Relaxed structures from a DFT study of Ca on Ga's site at the coherent twin boundary on (111) in GaSb (F-43m)

They can include metastable forms and reference structures, such as a clean host or a free molecule. Learned potentials proposed many of the starting structures, and made any amorphous part.

A guest at one site (CaGa119Sb120, charge -1), relaxed in r2SCAN:
240
Lattice="13.009 -7.5107 0 0 15.0215 0 0 0 35.4334" pbc="T T T"
Sb 6.496 -3.751 2.635
Sb 10.803 -3.734 2.574
Sb 0.006 0.003 2.641
Sb 4.331 0.003 2.641
Sb 8.665 0.005 2.635
Sb 2.168 3.749 2.641
Sb 6.542 3.777 2.573
Sb 10.85 3.76 2.635
Sb 0 7.501 2.635
Sb 4.337 7.501 2.635
Sb 8.681 7.516 2.635
Sb 2.168 11.223 2.574
Ga 8.667 -5 3.516
Ga 12.952 -4.973 3.472
Ga 6.498 -1.247 3.531
Ga 10.832 -1.249 3.516
Ga 4.395 2.537 3.472
Ga 8.68 2.511 3.516
Ga 2.169 6.251 3.531
Ga 6.515 6.261 3.516
Ga 10.849 6.264 3.531
Ga 0.004 10.005 3.516
Ga 4.334 10.005 3.516
Ga 2.169 13.703 3.472
Sb 12.808 -4.891 6.074
Sb 4.538 2.619 6.075
Sb 2.169 13.538 6.075
Sb 6.484 -1.24 6.187
Sb 10.797 -1.214 6.171
Sb 12.999 2.447 6.171
Sb 8.728 2.523 6.171
Sb 2.168 6.236 6.187
Sb 6.549 6.297 6.171
Sb 10.861 6.27 6.187
Sb 4.348 9.957 6.171
Sb 8.618 10.033 6.171
Ga 10.78 -6.221 7.039
Ga 12.946 -2.469 7.039
Ga 6.566 1.29 7.039
Ga 4.401 5.041 7.039
Ga 0.003 12.446 7.039
Ga 4.335 12.446 7.04
Ga 8.654 -2.492 7.057
Ga 10.841 1.252 7.067
Ga 8.692 5.018 7.057
Ga 2.169 8.741 7.057
Ga 6.505 8.762 7.067
Ca 2.168 1.253 7.152
Sb 10.849 -6.248 9.729
Sb 8.67 -2.503 9.734
Sb 13.003 -2.517 9.729
Sb 6.496 1.263 9.729
Sb 10.84 1.251 9.742
Sb 4.342 4.994 9.729
Sb 8.674 5.008 9.734
Sb 2.168 8.76 9.734
Sb 6.504 8.762 9.742
Sb 0.014 12.519 9.729
Sb 4.322 12.519 9.729
Sb 2.168 1.251 10.084
Ga 8.678 -5.01 10.622
Ga 10.844 -1.258 10.622
Ga 6.497 -1.249 10.607
Ga 8.665 2.501 10.622
Ga 2.167 6.25 10.607
Ga 6.499 6.253 10.622
Ga 10.847 6.262 10.607
Ga 0.001 10.019 10.622
Ga 4.333 10.02 10.622
Ga 12.981 -4.993 10.718
Ga 4.362 2.518 10.718
Ga 2.167 13.737 10.718
Sb 8.67 -5.001 13.282
Sb 10.835 -1.253 13.282
Sb 6.5 -1.249 13.269
Sb 8.675 2.51 13.283
Sb 2.169 6.253 13.269
Sb 6.512 6.258 13.283
Sb 10.846 6.262 13.269
Sb 0.004 10.009 13.283
Sb 4.332 10.009 13.283
Sb 12.968 -4.983 13.355
Sb 4.378 2.527 13.355
Sb 2.169 13.721 13.355
Ga 10.81 -3.738 14.216
Ga -0.001 -0.001 14.172
Ga 4.337 -0.001 14.172
Ga 8.667 0.003 14.157
Ga 2.168 3.756 14.172
Ga 6.534 3.772 14.216
Ga 10.846 3.757 14.157
Ga -0.001 7.504 14.157
Ga 4.337 7.504 14.157
Ga 8.678 7.514 14.157
Ga 2.168 11.23 14.216
Ga 6.498 11.268 14.157
Sb 6.502 -3.754 16.818
Sb 4.34 -0.002 16.829
Sb 8.67 0.001 16.818
Sb 2.168 3.76 16.829
Sb 10.843 3.757 16.818
Sb 0 7.508 16.818
Sb 4.336 7.508 16.818
Sb 8.676 7.512 16.818
Sb 13.005 7.508 16.83
Sb 10.823 -3.745 16.86
Sb 6.523 3.766 16.86
Sb 2.168 11.245 16.86
Ga 8.656 -2.495 17.724
Ga 13.007 -2.502 17.712
Ga 2.168 1.251 17.704
Ga 6.507 1.251 17.712
Ga 10.841 1.251 17.699
Ga 4.337 5.009 17.712
Ga 8.688 5.016 17.724
Ga 13.007 5.004 17.712
Ga 2.168 8.743 17.724
Ga 6.504 8.762 17.699
Ga 10.838 8.762 17.712
Ga 4.337 12.515 17.712
Sb 4.338 -2.505 20.366
Sb 8.664 -2.499 20.374
Sb 2.168 1.252 20.36
Sb 6.506 1.251 20.366
Sb 10.841 1.252 20.357
Sb 0 5.009 20.366
Sb 4.337 5.009 20.366
Sb 8.681 5.012 20.374
Sb 13.007 5.006 20.366
Sb 2.168 8.753 20.374
Sb 6.505 8.762 20.357
Sb 10.839 8.762 20.366
Ga 8.67 -5.007 21.245
Ga 2.168 -1.253 21.243
Ga 10.839 -1.251 21.245
Ga -0.001 2.503 21.243
Ga 4.337 2.503 21.243
Ga 8.674 2.504 21.245
Ga 6.506 6.26 21.245
Ga -0.001 10.012 21.245
Ga 4.336 10.012 21.245
Ga 6.499 -1.25 21.257
Ga 2.168 6.253 21.257
Ga 10.845 6.261 21.257
Sb 8.672 -5.007 23.897
Sb 2.168 -1.252 23.895
Sb 6.502 -1.25 23.906
Sb 10.84 -1.251 23.897
Sb 0 2.504 23.895
Sb 4.337 2.504 23.895
Sb 8.674 2.504 23.897
Sb 2.168 6.256 23.906
Sb 6.505 6.26 23.897
Sb 10.843 6.26 23.906
Sb 0 10.014 23.897
Sb 4.337 10.014 23.897
Ga 10.84 -3.756 24.785
Ga 0.003 0.002 24.785
Ga 4.332 0.002 24.785
Ga 8.673 0.001 24.786
Ga 13.007 0 24.786
Ga 2.168 3.751 24.785
Ga 6.504 3.755 24.785
Ga 10.841 3.754 24.786
Ga 4.337 7.51 24.786
Ga 8.672 7.512 24.786
Ga 2.168 11.266 24.785
Ga 6.504 11.265 24.786
Sb 6.505 -3.756 27.455
Sb 10.842 -3.755 27.456
Sb 0.005 0.003 27.452
Sb 4.333 0.003 27.453
Sb 8.674 0.001 27.455
Sb 2.169 3.752 27.453
Sb 6.505 3.756 27.456
Sb 10.842 3.755 27.455
Sb 0 7.512 27.455
Sb 4.338 7.512 27.455
Sb 8.673 7.512 27.455
Sb 2.169 11.267 27.456
Ga 8.674 -5.007 28.344
Ga 2.17 -1.251 28.345
Ga 10.842 -1.251 28.344
Ga 6.502 -1.249 28.333
Ga 0.002 2.504 28.345
Ga 4.338 2.504 28.345
Ga 8.674 2.504 28.344
Ga 2.17 6.256 28.333
Ga 6.506 6.26 28.344
Ga 10.846 6.262 28.333
Ga 0.001 10.015 28.344
Ga 4.338 10.015 28.344
Sb 8.672 -5.006 30.992
Sb 2.168 -1.251 30.993
Sb 10.84 -1.251 30.992
Sb 6.497 -1.248 30.978
Sb 0.001 2.503 30.993
Sb 4.336 2.503 30.993
Sb 8.674 2.504 30.992
Sb 2.168 6.251 30.978
Sb 6.506 6.26 30.992
Sb 10.848 6.263 30.977
Sb 0 10.013 30.992
Sb 4.336 10.013 30.992
Ga 10.842 -6.259 31.875
Ga 4.338 -2.503 31.875
Ga 8.662 -2.497 31.86
Ga 2.169 1.252 31.884
Ga 6.505 1.251 31.875
Ga 10.841 1.252 31.88
Ga 0.001 5.008 31.875
Ga 4.336 5.008 31.875
Ga 8.685 5.014 31.86
Ga 2.169 8.75 31.86
Ga 6.505 8.763 31.88
Ga 0 12.519 31.875
Sb 10.844 -6.256 34.523
Sb 4.333 -2.503 34.523
Sb 8.65 -2.49 34.504
Sb 2.168 1.252 34.536
Sb 6.502 1.255 34.523
Sb 10.841 1.252 34.532
Sb -0.001 5.004 34.523
Sb 4.338 5.004 34.523
Sb 8.696 5.02 34.504
Sb 2.168 8.737 34.504
Sb 6.505 8.763 34.532
Sb 0.004 12.519 34.523
Ga 6.498 -3.753 35.415
Ga 10.814 -3.739 35.372
Ga 0 0 35.426
Ga 4.338 0 35.426
Ga 8.668 0.006 35.415
Ga 2.169 3.757 35.426
Ga 6.533 3.772 35.372
Ga 10.849 3.758 35.415
Ga -0.001 7.504 35.415
Ga 4.339 7.504 35.415
Ga 8.679 7.516 35.415
Ga 2.169 11.235 35.372

A guest at one site (CaGa119Sb120, charge -1), relaxed in r2SCAN:
240
Lattice="13.009 -7.5107 0 0 15.0215 0 0 0 35.4334" pbc="T T T"
Sb 10.831 -3.747 2.622
Sb 0.003 0.002 2.635
Sb 4.336 0.007 2.646
Sb 8.67 0.002 2.635
Sb 12.997 0.005 2.622
Sb 2.175 3.752 2.646
Sb 6.498 3.752 2.646
Sb 10.851 3.763 2.622
Sb 4.336 7.508 2.635
Sb 8.684 7.515 2.622
Sb 2.17 11.254 2.622
Sb 6.503 11.254 2.622
Ga 8.673 -5.007 3.517
Ga 12.996 -4.996 3.503
Ga 6.503 -1.268 3.503
Ga 10.837 -1.249 3.524
Ga 8.687 2.515 3.503
Ga 2.153 6.266 3.503
Ga 6.521 6.266 3.503
Ga 10.846 6.262 3.524
Ga 0.001 10.015 3.517
Ga 4.337 10.01 3.524
Ga 2.171 13.753 3.503
Ga 4.337 2.504 3.581
Sb 12.986 -4.995 6.143
Sb 6.505 -1.277 6.144
Sb 8.695 2.516 6.143
Sb 2.147 6.273 6.144
Sb 6.526 6.272 6.144
Sb 2.167 13.744 6.144
Sb 8.672 -5.007 6.166
Sb 10.838 -1.25 6.177
Sb 4.336 2.503 6.238
Sb 10.843 6.261 6.177
Sb 0 10.014 6.166
Sb 4.336 10.011 6.177
Ga 2.107 1.217 7.023
Ga 6.567 1.217 7.023
Ga 4.337 5.078 7.024
Ga 10.836 -6.256 7.067
Ga 4.337 -2.505 7.067
Ga 8.673 -2.509 7.067
Ga 10.846 1.255 7.067
Ga -0.001 5.009 7.067
Ga 8.675 5.009 7.066
Ga 2.163 8.766 7.067
Ga 6.51 8.766 7.067
Ga 0 12.512 7.067
Sb 1.906 1.101 9.632
Sb 6.765 1.101 9.632
Sb 4.335 5.307 9.633
Sb 8.715 -2.551 9.739
Sb 4.335 -2.485 9.739
Sb 10.903 1.237 9.739
Sb 0.015 4.998 9.739
Sb 8.656 4.998 9.739
Sb 12.964 4.961 9.739
Sb 10.778 8.748 9.739
Sb 2.149 8.823 9.739
Sb 6.522 8.823 9.739
Ca 4.336 2.502 10.517
Ga 8.671 -5.008 10.64
Ga 12.93 -5.034 10.611
Ga 6.564 -1.307 10.611
Ga 10.855 -1.261 10.615
Ga 8.749 2.478 10.611
Ga 10.824 6.25 10.616
Ga 2.15 6.338 10.611
Ga 6.519 6.338 10.61
Ga -0.001 10.014 10.641
Ga 4.335 10.031 10.615
Ga 2.105 13.715 10.611
Sb 8.672 -5.007 13.293
Sb 10.845 -1.254 13.274
Sb 2.174 -1.246 13.275
Sb 6.499 -1.245 13.275
Sb 0.008 2.506 13.275
Sb 8.664 2.506 13.275
Sb 2.171 6.251 13.275
Sb 6.502 6.251 13.275
Sb 10.836 6.256 13.274
Sb 0 10.014 13.293
Sb 4.336 10.02 13.274
Sb 4.336 2.503 13.482
Ga 13.008 -7.511 14.152
Ga 10.849 -3.759 14.161
Ga 6.502 -3.746 14.161
Ga 4.335 -0.003 14.225
Ga 8.673 0 14.152
Ga 2.165 3.756 14.225
Ga 6.505 3.756 14.225
Ga 10.83 3.752 14.161
Ga 0.007 7.504 14.161
Ga 4.336 7.511 14.151
Ga 8.664 7.504 14.161
Ga 2.169 11.276 14.161
Sb 10.84 -3.751 16.823
Sb 0.001 0 16.814
Sb 8.672 0 16.814
Sb 13.005 -0.002 16.823
Sb 10.841 3.76 16.823
Sb 4.336 7.51 16.814
Sb 8.677 7.509 16.823
Sb 2.172 11.263 16.823
Sb 6.501 11.263 16.823
Sb 4.336 -0.036 16.869
Sb 2.137 3.773 16.869
Sb 6.535 3.773 16.869
Ga 10.842 -6.257 17.7
Ga 8.668 -2.503 17.7
Ga 12.988 -2.492 17.742
Ga 2.167 1.251 17.706
Ga 6.504 1.251 17.706
Ga 10.838 1.254 17.7
Ga 4.336 5.007 17.706
Ga 8.692 5.018 17.742
Ga 2.166 8.758 17.7
Ga 6.505 8.759 17.7
Ga 0.003 12.518 17.7
Ga 4.336 12.494 17.743
Sb 10.842 -6.258 20.36
Sb 8.671 -2.503 20.36
Sb 12.997 -2.497 20.39
Sb 6.507 1.25 20.364
Sb 2.166 1.25 20.364
Sb 10.84 1.252 20.36
Sb 4.336 5.01 20.364
Sb 8.685 5.014 20.39
Sb 2.168 8.761 20.36
Sb 6.505 8.761 20.36
Sb 0.001 12.518 20.36
Sb 4.336 12.503 20.39
Ga 8.672 -5.008 21.242
Ga 13.007 -5.008 21.249
Ga 6.505 -1.253 21.249
Ga 4.336 2.503 21.241
Ga 8.674 2.502 21.249
Ga 2.167 6.26 21.249
Ga 6.504 6.26 21.249
Ga 0 10.014 21.242
Ga 2.166 13.768 21.249
Ga 10.829 -1.246 21.258
Ga 10.851 6.265 21.258
Ga 4.336 10.001 21.258
Sb 8.673 -5.007 23.897
Sb 2.167 -1.252 23.903
Sb 6.506 -1.252 23.903
Sb 10.835 -1.249 23.909
Sb 0 2.502 23.903
Sb 4.337 2.503 23.896
Sb 8.674 2.502 23.903
Sb 2.169 6.26 23.903
Sb 6.504 6.26 23.903
Sb 10.847 6.262 23.909
Sb 0 10.014 23.897
Sb 4.337 10.008 23.909
Ga 6.505 -3.757 24.788
Ga 10.84 -3.756 24.788
Ga 0.003 0.001 24.797
Ga 4.336 0 24.785
Ga 8.669 0.001 24.797
Ga 2.168 3.755 24.785
Ga 6.504 3.755 24.785
Ga 10.842 3.755 24.788
Ga -0.001 7.511 24.788
Ga 4.336 7.507 24.797
Ga 8.673 7.511 24.788
Ga 2.168 11.265 24.788
Sb 6.506 -3.755 27.459
Sb 10.842 -3.756 27.459
Sb 0.002 0.001 27.466
Sb 4.337 0.001 27.457
Sb 8.673 0.001 27.466
Sb 2.17 3.755 27.457
Sb 6.505 3.755 27.457
Sb 10.842 3.755 27.459
Sb 0.001 7.511 27.459
Sb 4.337 7.51 27.466
Sb 8.673 7.511 27.459
Sb 2.169 11.266 27.459
Ga 8.674 -5.007 28.347
Ga 2.172 -1.251 28.347
Ga 6.504 -1.251 28.347
Ga 10.844 -1.252 28.348
Ga 0.003 2.506 28.347
Ga 4.338 2.504 28.347
Ga 8.673 2.506 28.347
Ga 2.169 6.257 28.347
Ga 6.507 6.257 28.347
Ga 10.841 6.259 28.348
Ga 0.002 10.015 28.347
Ga 4.338 10.016 28.348
Sb 8.673 -5.007 30.996
Sb 2.17 -1.251 30.996
Sb 6.503 -1.251 30.996
Sb 10.843 -1.253 30.997
Sb 0.002 2.505 30.996
Sb 4.337 2.503 30.997
Sb 8.671 2.505 30.996
Sb 2.168 6.256 30.996
Sb 6.505 6.256 30.996
Sb 10.84 6.258 30.997
Sb 0 10.014 30.996
Sb 4.337 10.016 30.997
Ga 10.844 -6.258 31.876
Ga 4.337 -2.502 31.884
Ga 8.672 -2.502 31.876
Ga 2.169 1.252 31.883
Ga 6.505 1.252 31.882
Ga 10.839 1.253 31.876
Ga 0.002 5.006 31.884
Ga 4.337 5.007 31.882
Ga 8.672 5.006 31.884
Ga 2.169 8.76 31.876
Ga 6.505 8.76 31.876
Ga 0.002 12.519 31.876
Sb 10.845 -6.256 34.525
Sb 4.336 -2.501 34.535
Sb 8.668 -2.501 34.525
Sb 2.169 1.252 34.534
Sb 6.504 1.252 34.534
Sb 10.837 1.254 34.525
Sb 0.002 5.006 34.535
Sb 4.336 5.006 34.534
Sb 8.67 5.006 34.535
Sb 2.168 8.757 34.525
Sb 6.505 8.757 34.525
Sb 0.005 12.52 34.525
Ga 10.836 -3.751 35.408
Ga 0.001 0 35.419
Ga 4.337 0.004 35.428
Ga 8.673 0 35.419
Ga 13.003 0.003 35.408
Ga 2.172 3.754 35.428
Ga 6.502 3.754 35.428
Ga 10.847 3.76 35.408
Ga 4.337 7.511 35.419
Ga 8.68 7.514 35.408
Ga 2.17 11.259 35.408
Ga 6.504 11.26 35.408

A guest at one site (CaGa119Sb120, charge -1), relaxed in r2SCAN:
240
Lattice="13.009 -7.5107 0 0 15.0215 0 0 0 35.4334" pbc="T T T"
Sb 4.337 -0.259 2.534
Sb 1.944 3.885 2.534
Sb 6.728 3.883 2.534
Sb 10.787 -3.737 2.637
Sb 0.016 0.009 2.646
Sb 8.657 0.009 2.646
Sb 12.966 0.037 2.637
Sb 10.895 3.774 2.636
Sb 4.337 7.492 2.646
Sb 8.716 7.547 2.637
Sb 2.158 11.21 2.637
Sb 6.516 11.21 2.637
Ga 8.673 -5.008 3.521
Ga 12.944 -4.977 3.503
Ga 6.512 -1.324 3.503
Ga 10.824 -1.242 3.52
Ca 4.335 2.503 3.517
Ga 8.739 2.534 3.503
Ga 2.11 6.301 3.503
Ga 6.564 6.3 3.502
Ga 10.859 6.269 3.52
Ga 0.001 10.014 3.521
Ga 4.337 9.994 3.52
Ga 2.162 13.698 3.503
Sb 8.673 -5.007 6.177
Sb 2.174 -1.241 6.173
Sb 6.499 -1.242 6.173
Sb 10.837 -1.25 6.18
Sb 0.012 2.503 6.173
Sb 8.661 2.503 6.173
Sb 2.174 6.248 6.173
Sb 6.499 6.249 6.173
Sb 10.844 6.261 6.18
Sb 0 10.014 6.177
Sb 4.337 10.01 6.18
Sb 4.337 2.504 6.448
Ga 10.851 -6.25 7.059
Ga 4.337 -2.502 7.063
Ga 8.662 -2.499 7.059
Ga 2.157 1.245 7.149
Ga 6.518 1.245 7.148
Ga 10.833 1.261 7.059
Ga 0.002 5.007 7.063
Ga 4.337 5.022 7.149
Ga 8.672 5.007 7.063
Ga 2.166 8.751 7.059
Ga 6.508 8.751 7.059
Ga 0.013 12.522 7.059
Sb 4.336 -2.5 9.745
Sb 8.673 -2.505 9.74
Sb 10.842 1.251 9.74
Sb 0.003 5.005 9.745
Sb 8.668 5.005 9.745
Sb 13.007 5.005 9.74
Sb 2.166 8.764 9.74
Sb 6.505 8.764 9.74
Sb 10.838 8.762 9.74
Sb 2.135 1.233 9.807
Sb 6.536 1.233 9.807
Sb 4.336 5.044 9.807
Ga 8.671 -5.008 10.625
Ga 10.841 -1.253 10.625
Ga 4.335 2.503 10.617
Ga 13.008 2.503 10.625
Ga 10.837 6.257 10.625
Ga 4.335 10.016 10.625
Ga 12.988 -5.003 10.658
Ga 6.508 -1.271 10.658
Ga 8.69 2.508 10.658
Ga 2.153 6.272 10.657
Ga 6.517 6.273 10.658
Ga 2.162 13.75 10.658
Sb 8.673 -5.007 13.282
Sb 13 -5.001 13.305
Sb 6.504 -1.263 13.305
Sb 10.839 -1.251 13.282
Sb 4.336 2.504 13.278
Sb 8.682 2.51 13.305
Sb 2.158 6.264 13.305
Sb 6.514 6.264 13.305
Sb 10.842 6.26 13.283
Sb 0 10.015 13.282
Sb 4.336 10.013 13.282
Sb 2.169 13.759 13.305
Ga 13.008 -7.511 14.169
Ga 10.832 -3.75 14.177
Ga 4.336 0.003 14.17
Ga 8.673 0 14.169
Ga 13 0.005 14.177
Ga 2.17 3.754 14.17
Ga 6.502 3.754 14.17
Ga 10.849 3.761 14.177
Ga 4.336 7.512 14.169
Ga 8.681 7.516 14.177
Ga 2.168 11.256 14.177
Ga 6.504 11.256 14.177
Sb 10.836 -3.753 16.829
Sb 0 0 16.825
Sb 4.336 0.001 16.825
Sb 8.673 0 16.825
Sb 13.005 0.003 16.829
Sb 2.168 3.756 16.825
Sb 6.504 3.755 16.825
Sb 10.845 3.758 16.829
Sb 4.336 7.511 16.825
Sb 8.677 7.514 16.829
Sb 2.168 11.261 16.829
Sb 6.505 11.261 16.829
Ga 10.843 -6.257 17.712
Ga 8.669 -2.502 17.712
Ga 13.007 -2.503 17.704
Ga 2.167 1.252 17.707
Ga 6.504 1.252 17.707
Ga 10.838 1.254 17.712
Ga 4.336 5.007 17.707
Ga 8.673 5.008 17.704
Ga 2.167 8.759 17.712
Ga 6.504 8.759 17.712
Ga 0.002 12.519 17.712
Ga 4.336 12.517 17.704
Sb 10.842 -6.258 20.364
Sb 4.336 -2.504 20.357
Sb 8.671 -2.503 20.364
Sb 2.168 1.252 20.36
Sb 6.505 1.252 20.361
Sb 10.839 1.253 20.364
Sb -0.001 5.008 20.357
Sb 4.336 5.007 20.361
Sb 8.673 5.008 20.357
Sb 2.168 8.761 20.364
Sb 6.504 8.761 20.364
Sb 0.001 12.519 20.364
Ga 8.672 -5.007 21.244
Ga 2.17 -1.252 21.243
Ga 6.501 -1.252 21.243
Ga 10.841 -1.252 21.244
Ga 0.001 2.506 21.243
Ga 4.336 2.503 21.243
Ga 8.671 2.506 21.243
Ga 2.166 6.257 21.243
Ga 6.505 6.257 21.243
Ga 10.84 6.259 21.244
Ga -0.001 10.014 21.244
Ga 4.336 10.015 21.244
Sb 8.673 -5.007 23.894
Sb 2.172 -1.253 23.892
Sb 6.502 -1.253 23.892
Sb 10.841 -1.252 23.894
Sb 0.001 2.507 23.892
Sb 4.337 2.504 23.894
Sb 8.672 2.507 23.892
Sb 2.166 6.257 23.892
Sb 6.507 6.257 23.892
Sb 10.841 6.259 23.894
Sb 0 10.014 23.894
Sb 4.337 10.015 23.894
Ga 6.505 -3.756 24.784
Ga 10.84 -3.756 24.784
Ga 0.003 0.002 24.772
Ga 4.336 0.001 24.785
Ga 8.669 0.002 24.772
Ga 2.169 3.754 24.785
Ga 6.503 3.754 24.785
Ga 10.841 3.755 24.784
Ga 0 7.511 24.784
Ga 4.336 7.507 24.772
Ga 8.672 7.511 24.784
Ga 2.167 11.266 24.784
Sb 0.009 0.005 27.436
Sb 8.666 0.005 27.436
Sb 4.337 7.502 27.436
Sb 6.506 -3.756 27.452
Sb 10.841 -3.755 27.451
Sb 4.337 0.001 27.453
Sb 2.17 3.755 27.453
Sb 6.505 3.755 27.453
Sb 10.843 3.756 27.452
Sb 0 7.511 27.451
Sb 8.675 7.511 27.452
Sb 2.169 11.265 27.452
Ga 8.674 -5.007 28.344
Ga 2.169 -1.25 28.339
Ga 6.507 -1.25 28.339
Ga 10.831 -1.244 28.323
Ga 0.002 2.503 28.339
Ga 4.338 2.504 28.349
Ga 8.674 2.503 28.339
Ga 2.171 6.26 28.339
Ga 6.505 6.26 28.339
Ga 10.855 6.267 28.323
Ga 0.002 10.015 28.344
Ga 4.338 10.001 28.323
Sb 8.673 -5.007 30.993
Sb 2.172 -1.251 30.985
Sb 6.501 -1.251 30.985
Sb 10.817 -1.238 30.964
Sb 0.003 2.506 30.985
Sb 4.337 2.503 30.998
Sb 8.671 2.506 30.985
Sb 2.168 6.255 30.985
Sb 6.506 6.255 30.985
Sb 10.865 6.272 30.965
Sb 0.001 10.014 30.993
Sb 4.337 9.986 30.964
Ga 12.981 -2.487 31.829
Ga 8.702 5.024 31.829
Ga 4.337 12.484 31.829
Ga 10.847 -6.253 31.876
Ga 8.666 -2.502 31.876
Ga 2.169 1.251 31.888
Ga 6.506 1.251 31.888
Ga 10.837 1.257 31.876
Ga 4.337 5.008 31.888
Ga 2.167 8.755 31.876
Ga 6.508 8.755 31.876
Ga 0.009 12.52 31.876
Sb 10.848 -6.254 34.529
Sb 8.665 -2.501 34.529
Sb 12.97 -2.481 34.463
Sb 2.174 1.255 34.537
Sb 6.5 1.255 34.537
Sb 10.835 1.257 34.529
Sb 4.337 5 34.537
Sb 8.712 5.029 34.463
Sb 2.167 8.754 34.529
Sb 6.506 8.754 34.53
Sb 0.009 12.521 34.529
Sb 4.337 12.472 34.464
Ga 10.836 -3.748 35.412
Ga 4.337 -0.071 35.365
Ga 0.007 0.004 35.423
Ga 8.668 0.003 35.423
Ga 13.001 0.001 35.412
Ga 2.107 3.791 35.365
Ga 6.567 3.791 35.365
Ga 10.847 3.763 35.412
Ga 4.337 7.503 35.423
Ga 8.683 7.511 35.412
Ga 2.173 11.258 35.412
Ga 6.502 11.258 35.412
